Relaxed surfaces of CrSe4Ag2Mn (R3m)

Miller indices refer to the conventional cell with roughly a = 3.8 Å, c = 42.2 Å. A slab's termination, or an adsorbate's site, needn't be the most stable one. Unless it was free, the lattice is the bulk crystal's, which may come from another functional.

A (0001) slab (4 Ag, 2 Cr, 2 Mn and 8 Se atoms, net moment 13.2 μB), relaxed in RPBE with the first 8 atoms held:
16
Lattice="3.8307 0 0 0 6.635 0 0 0 26.0926" pbc="T T F"
Se 0 0 6.01
Se 1.915 3.318 6.01
Mn 1.915 1.106 7.309
Mn 0 4.423 7.309
Se 0 2.212 8.771
Se 1.915 5.529 8.771
Ag 1.915 1.106 10.551
Ag 0 4.423 10.551
Se 1.915 1.102 13.149
Se 0 4.442 13.145
Cr 0 2.236 14.454
Cr 1.915 5.53 14.463
Se 1.915 3.328 15.83
Se 0 0.069 15.855
Ag 1.915 5.89 17.685
Ag 0 3.845 17.855

A (0001) slab with H added as an adsorbate (8 Ag, 4 Cr, 1 H, 4 Mn and 16 Se atoms, net moment 26.5 μB), relaxed in RPBE with the first 16 atoms held:
33
Lattice="3.8307 6.635 0 -3.8307 6.635 0 0 0 26.0926" pbc="T T F"
Se 0 0 6.01
Se -1.915 3.318 6.01
Se 1.915 3.318 6.01
Se 0 6.635 6.01
Mn 0 4.423 7.309
Mn -1.915 7.742 7.309
Mn 1.915 7.742 7.309
Mn 0 11.058 7.309
Se 0 2.212 8.771
Se -1.915 5.529 8.771
Se 1.915 5.529 8.771
Se 0 8.847 8.771
Ag 0 4.423 10.551
Ag -1.915 7.741 10.551
Ag 1.915 7.741 10.551
Ag 0 11.058 10.551
Se 0.022 4.398 13.137
Se -1.891 7.732 13.14
Se 0.007 11.054 13.145
Se 1.912 7.723 13.169
Cr 0.024 2.18 14.447
Cr -1.877 5.518 14.429
Cr 1.921 5.494 14.475
Cr -0.002 8.858 14.474
Se -1.885 3.295 15.805
Se -3.791 6.642 15.814
Se 0.037 6.628 15.839
Se 1.844 3.317 15.861
Ag -1.683 5.528 17.553
Ag 0.051 10.177 17.68
Ag 1.105 4.671 18.079
Ag 3.275 6.299 18.372
H 1.905 5.658 19.396

A (0001) slab with H added as an adsorbate (8 Ag, 4 Cr, 1 H, 4 Mn and 16 Se atoms, net moment 26.9 μB), relaxed in RPBE with the first 16 atoms held:
33
Lattice="3.8307 6.635 0 -3.8307 6.635 0 0 0 26.0926" pbc="T T F"
Se 0 0 6.01
Se -1.915 3.318 6.01
Se 1.915 3.318 6.01
Se 0 6.635 6.01
Mn 0 4.423 7.309
Mn -1.915 7.742 7.309
Mn 1.915 7.742 7.309
Mn 0 11.058 7.309
Se 0 2.212 8.771
Se -1.915 5.529 8.771
Se 1.915 5.529 8.771
Se 0 8.847 8.771
Ag 0 4.423 10.551
Ag -1.915 7.741 10.551
Ag 1.915 7.741 10.551
Ag 0 11.058 10.551
Se -1.937 7.702 13.149
Se 1.937 7.702 13.149
Se 0 4.41 13.152
Se 0 11.066 13.152
Cr 0 8.829 14.399
Cr 0 2.18 14.466
Cr -1.908 5.501 14.475
Cr 1.908 5.501 14.475
Se 0 6.719 15.743
Se -1.92 9.917 15.834
Se 1.92 9.917 15.834
Se 0 0.001 16.08
Ag 0 10.666 17.634
Ag 0 3.64 17.786
Ag -1.66 5.916 17.807
Ag 1.66 5.916 17.807
H 0 5.212 18.785

A (0001) slab with H added as an adsorbate (8 Ag, 4 Cr, 1 H, 4 Mn and 16 Se atoms, net moment 27.3 μB), relaxed in RPBE with the first 16 atoms held:
33
Lattice="3.8307 6.635 0 -3.8307 6.635 0 0 0 26.0926" pbc="T T F"
Ag 0 3.839 5.756
Ag 0 10.474 5.756
Ag -1.915 5.886 5.918
Ag 1.915 5.886 5.918
Se 0 0.057 7.75
Se -1.915 3.318 7.777
Se 1.915 3.318 7.777
Se 0 6.692 7.75
Cr 0 2.212 9.148
Cr -1.915 5.529 9.148
Cr 1.915 5.529 9.148
Cr 0 8.847 9.148
Se 0 4.423 10.448
Se -1.915 7.741 10.448
Se 1.915 7.741 10.448
Se 0 11.058 10.448
Ag -2.194 7.593 13.023
Ag 2.169 7.592 13.025
Ag -0.015 11.352 13.028
Ag -0.003 4.427 13.076
Se -0.011 8.853 14.577
Se -0.013 2.205 14.899
Se -1.945 5.545 14.903
Se 1.914 5.542 14.901
Mn -1.804 7.822 16.248
Mn 1.775 7.823 16.25
Mn -0.015 10.915 16.251
Mn -0.015 4.431 16.377
Se 3.809 6.641 17.571
Se -0.016 6.691 17.631
Se -1.891 9.936 17.633
Se 1.862 9.938 17.635
H 3.797 6.649 19.064

A (0001) slab (8 Ag, 4 Cr, 4 Mn and 16 Se atoms, net moment 26 μB), relaxed in RPBE with the first 16 atoms held:
32
Lattice="3.8307 6.635 0 -3.8307 6.635 0 0 0 26.0926" pbc="T T F"
Se 0 0 6.01
Se -1.915 3.318 6.01
Se 1.915 3.318 6.01
Se 0 6.635 6.01
Mn 0 4.423 7.309
Mn -1.915 7.742 7.309
Mn 1.915 7.742 7.309
Mn 0 11.058 7.309
Se 0 2.212 8.771
Se -1.915 5.529 8.771
Se 1.915 5.529 8.771
Se 0 8.847 8.771
Ag 0 4.423 10.551
Ag -1.915 7.741 10.551
Ag 1.915 7.741 10.551
Ag 0 11.058 10.551
Se 0.045 4.423 13.128
Se -1.846 7.725 13.142
Se 1.936 7.725 13.142
Se 0.045 11.046 13.133
Cr 0.047 2.196 14.415
Cr -1.876 5.501 14.445
Cr 1.97 5.501 14.445
Cr 0.047 8.872 14.48
Se -3.784 6.69 15.745
Se -1.852 3.299 15.812
Se -1.885 9.935 15.814
Se 0.048 6.637 15.958
Ag -1.941 5.654 17.612
Ag 2.045 5.66 17.614
Ag 0.049 10.099 17.728
Ag 0.052 11.952 19.77

A (0001) slab (8 Ag, 4 Cr, 4 Mn and 16 Se atoms, net moment 26.3 μB), relaxed in RPBE with the first 16 atoms held:
32
Lattice="3.8307 6.635 0 -3.8307 6.635 0 0 0 26.0926" pbc="T T F"
Ag 0 3.839 5.756
Ag 0 10.474 5.756
Ag -1.915 5.886 5.918
Ag 1.915 5.886 5.918
Se 0 0.057 7.75
Se -1.915 3.318 7.777
Se 1.915 3.318 7.777
Se 0 6.692 7.75
Cr 0 2.212 9.148
Cr -1.915 5.529 9.148
Cr 1.915 5.529 9.148
Cr 0 8.847 9.148
Se 0 4.423 10.448
Se -1.915 7.741 10.448
Se 1.915 7.741 10.448
Se 0 11.058 10.448
Ag -2.234 7.513 13.007
Ag 2.292 7.51 13
Ag 0.026 11.409 13.015
Ag 0.014 4.416 13.063
Se 0.017 2.201 14.873
Se -1.893 5.512 14.881
Se 1.927 5.513 14.877
Se 0.016 8.838 14.879
Mn -1.87 7.75 16.306
Mn 1.902 7.748 16.304
Mn 0.015 11.007 16.309
Mn 0.017 4.412 16.407
Se -3.814 6.619 17.568
Se 0.016 6.652 17.644
Se -1.881 9.93 17.65
Se 1.912 9.929 17.647

A (0001) slab with CO added as an adsorbate (8 Ag, 1 C, 4 Cr, 4 Mn, 1 O and 16 Se atoms, net moment 26 μB), relaxed in RPBE with the first 16 atoms held:
34
Lattice="3.8307 6.635 0 -3.8307 6.635 0 0 0 26.0926" pbc="T T F"
Se 0 0 6.01
Se -1.915 3.318 6.01
Se 1.915 3.318 6.01
Se 0 6.635 6.01
Mn 0 4.423 7.309
Mn -1.915 7.742 7.309
Mn 1.915 7.742 7.309
Mn 0 11.058 7.309
Se 0 2.212 8.771
Se -1.915 5.529 8.771
Se 1.915 5.529 8.771
Se 0 8.847 8.771
Ag 0 4.423 10.551
Ag -1.915 7.741 10.551
Ag 1.915 7.741 10.551
Ag 0 11.058 10.551
Se 0.024 4.415 13.139
Se -1.916 7.74 13.118
Se -0.024 11.05 13.139
Se 1.915 7.71 13.151
Cr 0.008 2.188 14.437
Cr -1.916 5.536 14.417
Cr -0.01 8.823 14.438
Cr 1.916 5.513 14.502
Se 1.915 9.923 15.697
Se 0.007 0.026 15.825
Se -0.008 6.659 15.825
Se 1.918 3.397 15.988
Ag -1.914 6.049 17.645
Ag -0.107 3.915 17.762
Ag 0.099 10.561 17.769
Ag -1.922 4.492 19.94
C 1.622 10.029 21.846
O 1.186 9.029 22.204

A (0001) slab with CO added as an adsorbate (8 Ag, 1 C, 4 Cr, 4 Mn, 1 O and 16 Se atoms, net moment 26 μB), relaxed in RPBE with the first 16 atoms held:
34
Lattice="3.8307 6.635 0 -3.8307 6.635 0 0 0 26.0926" pbc="T T F"
Se 0 0 6.01
Se -1.915 3.318 6.01
Se 1.915 3.318 6.01
Se 0 6.635 6.01
Mn 0 4.423 7.309
Mn -1.915 7.742 7.309
Mn 1.915 7.742 7.309
Mn 0 11.058 7.309
Se 0 2.212 8.771
Se -1.915 5.529 8.771
Se 1.915 5.529 8.771
Se 0 8.847 8.771
Ag 0 4.423 10.551
Ag -1.915 7.741 10.551
Ag 1.915 7.741 10.551
Ag 0 11.058 10.551
Se -0.003 4.424 13.135
Se -1.945 7.738 13.142
Se 1.938 7.738 13.143
Se -0.003 11.075 13.128
Cr -1.911 5.514 14.445
Cr 1.905 5.512 14.447
Cr -0.005 8.849 14.412
Cr -0.003 2.251 14.485
Se -0.004 6.711 15.736
Se -1.904 9.943 15.814
Se 1.9 9.946 15.814
Se -0.004 0.017 15.965
Ag -1.835 5.688 17.604
Ag 1.833 5.681 17.611
Ag -0.006 3.555 17.753
Ag 0.004 5.371 19.84
C 0.279 6.718 21.581
O 0.726 7.753 21.802

A (0001) slab with CO added as an adsorbate (8 Ag, 1 C, 4 Cr, 4 Mn, 1 O and 16 Se atoms, net moment 26 μB), relaxed in RPBE with the first 16 atoms held:
34
Lattice="3.8307 6.635 0 -3.8307 6.635 0 0 0 26.0926" pbc="T T F"
Se 0 0 6.01
Se -1.915 3.318 6.01
Se 1.915 3.318 6.01
Se 0 6.635 6.01
Mn 0 4.423 7.309
Mn -1.915 7.742 7.309
Mn 1.915 7.742 7.309
Mn 0 11.058 7.309
Se 0 2.212 8.771
Se -1.915 5.529 8.771
Se 1.915 5.529 8.771
Se 0 8.847 8.771
Ag 0 4.423 10.551
Ag -1.915 7.741 10.551
Ag 1.915 7.741 10.551
Ag 0 11.058 10.551
Se -0.002 4.418 13.128
Se -1.92 7.735 13.142
Se 1.916 7.734 13.147
Se 0.003 11.043 13.125
Cr -1.912 5.499 14.448
Cr 1.914 5.484 14.448
Cr -0.002 2.234 14.457
Cr -0.005 8.849 14.46
Se -3.819 6.641 15.769
Se -0.004 6.619 15.794
Se 1.906 9.917 15.783
Se -1.874 9.933 15.852
Ag 2.803 5.048 17.8
Ag -2.517 6.755 18.126
Ag -2.05 4.053 18.303
Ag 0.107 5.896 18.351
C 1.584 5.088 19.695
O 1.786 4.733 20.782

A (0001) slab with CO added as an adsorbate (8 Ag, 1 C, 4 Cr, 4 Mn, 1 O and 16 Se atoms, net moment 26.3 μB), relaxed in RPBE with the first 16 atoms held:
34
Lattice="3.8307 6.635 0 -3.8307 6.635 0 0 0 26.0926" pbc="T T F"
Ag 0 3.839 5.756
Ag 0 10.474 5.756
Ag -1.915 5.886 5.918
Ag 1.915 5.886 5.918
Se 0 0.057 7.75
Se -1.915 3.318 7.777
Se 1.915 3.318 7.777
Se 0 6.692 7.75
Cr 0 2.212 9.148
Cr -1.915 5.529 9.148
Cr 1.915 5.529 9.148
Cr 0 8.847 9.148
Se 0 4.423 10.448
Se -1.915 7.741 10.448
Se 1.915 7.741 10.448
Se 0 11.058 10.448
Ag -0.006 4.428 13.046
Ag -1.916 7.708 13.045
Ag 1.916 7.721 13.045
Ag 0.006 11.064 13.046
Se 0.001 2.206 14.818
Se -1.915 5.521 14.825
Se 1.915 5.521 14.821
Se 0 8.841 14.817
Mn 0.002 4.413 16.288
Mn -1.915 7.736 16.285
Mn 1.915 7.736 16.281
Mn -0.001 11.048 16.288
Se 0.002 6.629 17.579
Se -1.915 9.944 17.585
Se 1.915 9.944 17.582
Se -0.002 13.264 17.579
C -1.883 6.575 21.896
O -1.927 7.713 21.855

A (0001) slab with CO added as an adsorbate (8 Ag, 1 C, 4 Cr, 4 Mn, 1 O and 16 Se atoms, net moment 26.2 μB), relaxed in RPBE with the first 16 atoms held:
34
Lattice="3.8307 6.635 0 -3.8307 6.635 0 0 0 26.0926" pbc="T T F"
Se 0 0 6.01
Se -1.915 3.318 6.01
Se 1.915 3.318 6.01
Se 0 6.635 6.01
Mn 0 4.423 7.309
Mn -1.915 7.742 7.309
Mn 1.915 7.742 7.309
Mn 0 11.058 7.309
Se 0 2.212 8.771
Se -1.915 5.529 8.771
Se 1.915 5.529 8.771
Se 0 8.847 8.771
Ag 0 4.423 10.551
Ag -1.915 7.741 10.551
Ag 1.915 7.741 10.551
Ag 0 11.058 10.551
Se 0 4.443 13.137
Se 0 11.052 13.145
Se -1.908 7.737 13.15
Se 1.908 7.737 13.15
Cr 0 2.247 14.44
Cr -1.91 5.528 14.459
Cr 1.91 5.528 14.459
Cr 0 8.841 14.477
Se 0 0.077 15.753
Se -1.922 3.334 15.845
Se 1.922 3.334 15.845
Se 0 6.617 15.907
Ag 0 4.164 17.7
Ag -2.344 5.744 17.8
Ag 2.344 5.744 17.8
Ag 0 9.933 17.991
C 0 8.8 19.791
O 0 8.651 20.929

A (0001) slab (8 Ag, 4 Cr, 4 Mn and 16 Se atoms, net moment 26.3 μB), relaxed in RPBE with the first 16 atoms held:
32
Lattice="3.8307 6.635 0 -3.8307 6.635 0 0 0 26.0926" pbc="T T F"
Se 0 0 6.01
Se -1.915 3.318 6.01
Se 1.915 3.318 6.01
Se 0 6.635 6.01
Mn 0 4.423 7.309
Mn -1.915 7.742 7.309
Mn 1.915 7.742 7.309
Mn 0 11.058 7.309
Se 0 2.212 8.771
Se -1.915 5.529 8.771
Se 1.915 5.529 8.771
Se 0 8.847 8.771
Ag 0 4.423 10.551
Ag -1.915 7.741 10.551
Ag 1.915 7.741 10.551
Ag 0 11.058 10.551
Se 0 4.451 13.144
Se -1.914 7.745 13.149
Se 1.914 7.745 13.149
Se 0 11.083 13.146
Cr 0 2.245 14.452
Cr -1.915 5.539 14.463
Cr 1.915 5.539 14.463
Cr 0 8.878 14.458
Se 0 0.08 15.848
Se -1.914 3.338 15.83
Se 1.914 3.338 15.83
Se 0 6.71 15.861
Ag -1.93 5.906 17.688
Ag 1.93 5.906 17.688
Ag 0 3.87 17.845
Ag 0 10.483 17.858
